Relaxed structures from a DFT study of the etch step (*O)2SiF2 + CH3F(g) → (*O)SiF3 + *OCH3 (CH3F breaking the Si-O back bond) on amorphous SiO2 with 4.1 F per nm²

They can include metastable forms, forms that only their symmetry keeps from distorting, and reference structures, such as a clean host or a free molecule. Many lattices were held, and may come from another functional. Learned potentials proposed many of the starting structures, and made any amorphous part.

A slab (1 C, 7 F, 9 H, 54 O and 29 Si atoms), relaxed in r2SCAN+rVV10 with the first 34 atoms held:
100
Lattice="12.0481 0 0 -0.1842 12.0409 0 0 0 25" pbc="T T F"
H 6.495 8.504 6
H 1.397 2.37 6.221
H 5.891 4.253 6.189
H 11.44 11.547 6.236
O 0.269 11.59 6.618
O 0.771 2.226 6.933
O 8.161 3.645 7.092
H 10.634 4.226 7.212
Si 6.606 3.958 7.436
Si 6.571 8.685 7.449
Si 0.771 0.764 7.654
O 7.192 10.182 7.744
H 2.94 4.14 7.884
Si 9.444 3.98 8.027
O 5.941 2.668 8.148
O 7.549 7.546 8.092
O 5.076 8.57 8.086
O 2.237 0.405 8.21
O 6.488 5.182 8.481
O 9.145 0.083 8.704
O 11.695 0.874 8.784
O 9.067 5.368 8.81
O 3.884 10.753 8.875
O 9.703 2.679 8.951
Si 7.654 6.183 8.968
Si 7.948 10.878 9
Si 3.326 0.06 9.346
Si 10.2 1.178 9.301
Si 4.285 9.267 9.312
O 8.806 9.659 9.647
O 2.968 8.441 9.835
O 6.863 11.426 10.101
O 5.329 9.28 10.562
O 2.308 11.819 10.685
Si 3.015 4.301 9.331
O 3.011 5.896 9.467
O 4.472 1.164 9.661
Si 5.362 2.518 9.668
O 4.385 3.751 9.99
O 1.81 3.597 10.158
O 7.285 6.457 10.512
Si 2.835 7.024 10.58
O 6.523 2.624 10.817
O 10.338 1.078 10.903
Si 9.184 9.454 11.224
O 1.383 6.789 11.27
O 11.722 3.267 11.529
O 10.678 9.95 11.523
O 4.114 7.04 11.593
O 9.052 3.183 11.727
Si 1.288 3.318 11.67
O 8.977 7.938 11.73
Si 7.112 11.488 11.705
Si 10.452 2.357 11.901
Si 4.946 8.412 11.917
Si 7.625 2.449 11.993
Si 7.619 7.087 11.954
Si 1.989 0.284 12.134
O 7.944 0.868 12.081
O 8.169 10.354 12.098
O 1.931 1.917 12.217
O 0.317 11.77 12.348
O 6.385 7.997 12.516
O 1.647 4.584 12.649
Si 1.142 6.137 12.748
O 5.844 11.329 12.705
Si 11.42 10.561 12.822
O 3.967 9.284 12.854
O 7.805 5.923 13.056
O 2.737 11.633 13.27
O 10.697 1.83 13.4
O 11.675 6.192 13.356
O 0.231 9.328 13.419
O 7.221 2.838 13.523
O 1.966 7.184 13.692
O 10.363 11.234 13.873
Si 3.358 10.297 13.96
Si 5.896 11.384 14.343
Si 1.2 8.452 14.394
Si 10.282 0.689 14.457
F 5.911 4.995 14.6
Si 7.273 5.772 14.566
Si 7.409 1.893 14.841
Si 11.191 6.676 14.849
O 9.764 7.414 14.768
F 7.128 10.538 14.838
O 6.188 0.847 14.872
O 8.766 1.012 14.894
O 2.31 9.498 14.903
O 4.554 10.752 14.932
F 6.96 7.147 15.257
H 8.624 9.03 15.301
F 8.349 5.008 15.404
O 0.233 7.733 15.475
F 11.193 0.837 15.73
C 9.413 8.429 15.738
F 11.164 5.408 15.778
H 10.277 9.057 15.964
F 7.304 2.77 16.13
H 9.051 7.957 16.653
